Relaxed structures: R3m ZrCl2(0001) on P63mc ZnO(0001)A

4 cells of ZrCl2(0001) on 4 of ZnO(0001)A, with [11-20] along [11-20]; the film is strained by −4.6% and −4.6% in the plane and +2.1% along its normal. The learned potential PET-MAD placed the film on the substrate, for up to three pairs of terminations. DFT then relaxed up to 6 Å on each side of the interface, with the rest of the substrate held and the rest of the film rigid, and the same atoms of each slab alone.

The interface (32 Cl, 36 O, 36 Zn and 16 Zr atoms), relaxed in r2SCAN+rVV10:
120
Lattice="6.4641 0 0 -3.232 5.5981 0 0 0 61.44" pbc="T T F"
Zn -1.612 2.805 6.776
O 4.848 1.049 7.609
O -0.094 3.686 7.611
O 3.323 3.683 7.613
O 1.618 0.936 7.692
Zn 1.617 4.669 8.014
Zn 0.112 1.801 8.385
Zn 3.119 1.805 8.383
Zn -1.618 4.797 8.388
O 1.617 4.664 10.088
O -0.005 1.868 10.329
O 3.227 1.868 10.331
O -1.617 4.663 10.331
Zn 1.614 0.933 10.922
Zn 4.846 0.889 10.878
Zn 0.038 3.752 10.88
Zn 3.193 3.752 10.88
O 1.616 0.933 12.865
O 4.848 0.933 12.865
O 0 3.732 12.865
O 3.232 3.732 12.865
Zn 0 1.866 13.49
Zn 3.232 1.866 13.49
Zn -1.616 4.665 13.49
Zn 1.616 4.665 13.49
O 0 1.866 15.466
O 3.232 1.866 15.466
O -1.616 4.665 15.466
O 1.616 4.665 15.466
Zn 1.616 0.933 16.091
Zn 4.848 0.933 16.091
Zn 0 3.732 16.091
Zn 3.232 3.732 16.091
O 1.616 0.933 18.067
O 4.848 0.933 18.067
O 0 3.732 18.067
O 3.232 3.732 18.067
Zn 0 1.866 18.692
Zn 3.232 1.866 18.692
Zn -1.616 4.665 18.692
Zn 1.616 4.665 18.692
O 0 1.866 20.668
O 3.232 1.866 20.668
O -1.616 4.665 20.668
O 1.616 4.665 20.668
Zn 1.616 0.933 21.293
Zn 4.848 0.933 21.293
Zn 0 3.732 21.293
Zn 3.232 3.732 21.293
O 1.616 0.933 23.269
O 4.848 0.933 23.269
O 0 3.732 23.269
O 3.232 3.732 23.269
Zn 0 1.866 23.894
Zn 3.232 1.866 23.894
Zn -1.616 4.665 23.894
Zn 1.616 4.665 23.894
O 1.613 4.66 25.829
O -0.011 1.867 25.874
O 3.239 1.865 25.874
O -1.62 4.648 25.874
Zn 1.613 0.927 26.399
Zn 4.847 0.876 26.539
Zn 0.042 3.754 26.541
Zn 3.184 3.751 26.54
O 1.611 0.923 28.467
O 4.847 0.921 28.486
O -0.005 3.727 28.487
O 3.223 3.72 28.487
Zn -0.036 1.879 28.729
Zn 3.262 1.871 28.729
Zn -1.626 4.617 28.73
Cl 1.595 2.767 31.389
Cl 4.827 2.762 31.401
Cl -0.016 5.559 31.389
Cl 3.207 5.559 31.389
Zr -0.018 1.827 33.17
Zr 3.208 1.827 33.17
Zr -1.637 4.632 33.169
Zr 1.595 4.628 33.164
Cl 1.595 2.762 34.948
Cl 4.827 2.761 34.946
Cl -0.02 5.56 34.948
Cl 3.21 5.56 34.948
Cl 1.594 0.871 38.022
Cl 4.826 0.871 38.022
Cl -0.022 3.67 38.022
Cl 3.21 3.67 38.022
Zr 1.593 2.738 39.796
Zr 4.825 2.738 39.796
Zr -0.023 5.537 39.796
Zr 3.209 5.537 39.796
Cl 1.594 0.871 41.567
Cl 4.826 0.871 41.567
Cl -0.022 3.671 41.567
Cl 3.21 3.671 41.567
Cl -0.022 1.804 44.635
Cl 3.21 1.804 44.635
Cl -1.638 4.603 44.635
Cl 1.594 4.603 44.635
Zr 1.593 0.872 46.409
Zr 4.825 0.872 46.409
Zr -0.023 3.671 46.409
Zr 3.209 3.671 46.409
Cl -0.022 1.804 48.18
Cl 3.21 1.804 48.18
Cl -1.638 4.604 48.18
Cl 1.594 4.604 48.18
Cl 1.598 2.736 51.182
Cl 4.83 2.736 51.182
Cl -0.018 5.535 51.182
Cl 3.214 5.535 51.182
Zr -0.019 1.804 52.956
Zr 3.213 1.804 52.956
Zr -1.635 4.603 52.956
Zr 1.597 4.603 52.956
Cl 1.598 2.736 54.732
Cl 4.83 2.736 54.732
Cl -0.018 5.535 54.732
Cl 3.214 5.535 54.732

The strained slab of R3m ZrCl2(0001) alone (32 Cl and 16 Zr atoms), relaxed in r2SCAN+rVV10:
48
Lattice="6.4641 0 0 -3.232 5.5981 0 0 0 38.4" pbc="T T F"
Cl 1.583 2.716 7.573
Cl 4.815 2.717 7.573
Cl -0.034 5.514 7.572
Cl 3.199 5.516 7.573
Zr -0.035 1.785 9.352
Zr 3.197 1.785 9.351
Zr -1.651 4.584 9.352
Zr 1.581 4.584 9.351
Cl 1.581 2.715 11.128
Cl 4.813 2.715 11.129
Cl -0.035 5.514 11.129
Cl 3.196 5.514 11.129
Cl 1.593 0.847 14.117
Cl 4.825 0.847 14.117
Cl -0.023 3.646 14.117
Cl 3.209 3.646 14.117
Zr 1.592 2.714 15.891
Zr 4.824 2.714 15.891
Zr -0.024 5.513 15.891
Zr 3.208 5.513 15.891
Cl 1.593 0.847 17.662
Cl 4.825 0.847 17.662
Cl -0.023 3.646 17.662
Cl 3.209 3.646 17.662
Cl -0.023 1.78 20.73
Cl 3.209 1.78 20.73
Cl -1.639 4.579 20.73
Cl 1.593 4.579 20.73
Zr 1.592 0.848 22.504
Zr 4.824 0.848 22.504
Zr -0.024 3.647 22.504
Zr 3.208 3.647 22.504
Cl -0.023 1.78 24.275
Cl 3.209 1.78 24.275
Cl -1.639 4.58 24.275
Cl 1.593 4.58 24.275
Cl 1.597 2.712 27.277
Cl 4.829 2.712 27.277
Cl -0.019 5.511 27.277
Cl 3.213 5.511 27.277
Zr -0.02 1.78 29.051
Zr 3.212 1.78 29.051
Zr -1.636 4.579 29.051
Zr 1.596 4.579 29.051
Cl 1.597 2.712 30.828
Cl 4.829 2.712 30.828
Cl -0.019 5.511 30.828
Cl 3.213 5.511 30.828

The interface (32 Cl, 36 O, 36 Zn and 16 Zr atoms), relaxed in r2SCAN+rVV10:
120
Lattice="6.4641 0 0 -3.232 5.5981 0 0 0 61.44" pbc="T T F"
O 1.612 0.902 6.728
O -0.032 3.749 6.734
O 3.259 3.75 6.732
Zn -1.618 4.667 7.237
Zn 0.236 2.005 7.31
Zn 2.99 2.005 7.307
Zn 1.613 4.393 7.3
O -0.012 1.861 9.25
O 3.242 1.861 9.246
O 1.615 4.678 9.243
O -1.617 4.666 9.287
Zn 1.615 0.912 9.886
Zn 4.846 0.931 9.889
Zn -0.019 3.743 9.885
Zn 3.249 3.742 9.884
O 1.616 0.933 11.855
O 4.848 0.933 11.855
O 0 3.732 11.855
O 3.232 3.732 11.855
Zn 0 1.866 12.481
Zn 3.232 1.866 12.481
Zn -1.616 4.665 12.481
Zn 1.616 4.665 12.481
O 0 1.866 14.456
O 3.232 1.866 14.456
O -1.616 4.665 14.456
O 1.616 4.665 14.456
Zn 1.616 0.933 15.082
Zn 4.848 0.933 15.082
Zn 0 3.732 15.082
Zn 3.232 3.732 15.082
O 1.616 0.933 17.057
O 4.848 0.933 17.057
O 0 3.732 17.057
O 3.232 3.732 17.057
Zn 0 1.866 17.683
Zn 3.232 1.866 17.683
Zn -1.616 4.665 17.683
Zn 1.616 4.665 17.683
O 0 1.866 19.658
O 3.232 1.866 19.658
O -1.616 4.665 19.658
O 1.616 4.665 19.658
Zn 1.616 0.933 20.284
Zn 4.848 0.933 20.284
Zn 0 3.732 20.284
Zn 3.232 3.732 20.284
O 1.616 0.933 22.259
O 4.848 0.933 22.259
O 0 3.732 22.259
O 3.232 3.732 22.259
Zn 0 1.866 22.884
Zn 3.232 1.866 22.884
Zn -1.616 4.665 22.884
Zn 1.616 4.665 22.884
O 3.228 1.863 24.834
O -0.003 1.924 24.867
O -1.566 4.632 24.867
O 1.56 4.632 24.867
Zn 1.586 0.915 25.389
Zn 4.871 0.915 25.388
Zn 3.229 3.76 25.388
Zn -0.003 3.729 25.722
O 1.631 0.94 27.343
O 4.82 0.94 27.341
O 3.226 3.702 27.341
Zn 3.226 1.861 27.604
O -0.006 3.727 27.812
Zn -0.007 1.689 28.219
Zn -1.771 4.745 28.219
Zn 1.757 4.745 28.218
O 3.224 5.592 29.257
Cl -0.035 3.713 31.419
Cl 1.593 0.921 31.467
Cl 4.803 0.921 31.465
Cl 3.198 3.701 31.466
Zr -0.034 1.846 33.221
Zr 3.197 1.846 33.239
Zr -1.65 4.647 33.22
Zr 1.582 4.647 33.22
Cl 1.577 0.911 35.008
Cl 4.817 0.911 35.007
Cl -0.035 3.713 35.001
Cl 3.197 3.718 35.006
Cl -0.038 1.836 38.074
Cl 3.194 1.836 38.074
Cl -1.654 4.635 38.074
Cl 1.578 4.635 38.074
Zr 1.577 2.768 39.848
Zr 4.81 2.768 39.848
Zr -0.039 5.567 39.848
Zr 3.193 5.567 39.848
Cl -0.038 1.836 41.619
Cl 3.194 1.836 41.619
Cl -1.654 4.635 41.619
Cl 1.578 4.635 41.619
Cl 1.578 0.903 44.687
Cl 4.81 0.903 44.687
Cl -0.038 3.702 44.687
Cl 3.194 3.702 44.687
Zr -0.039 1.835 46.461
Zr 3.193 1.835 46.461
Zr -1.655 4.634 46.461
Zr 1.578 4.634 46.461
Cl 1.578 0.903 48.232
Cl 4.81 0.903 48.232
Cl -0.038 3.702 48.232
Cl 3.194 3.702 48.232
Cl 1.581 2.771 51.234
Cl 4.814 2.771 51.234
Cl -0.035 5.57 51.234
Cl 3.197 5.57 51.234
Zr 1.58 0.905 53.008
Zr 4.812 0.905 53.008
Zr -0.036 3.704 53.008
Zr 3.196 3.704 53.008
Cl 1.582 2.772 54.785
Cl 4.814 2.772 54.785
Cl -0.034 5.571 54.785
Cl 3.198 5.571 54.785
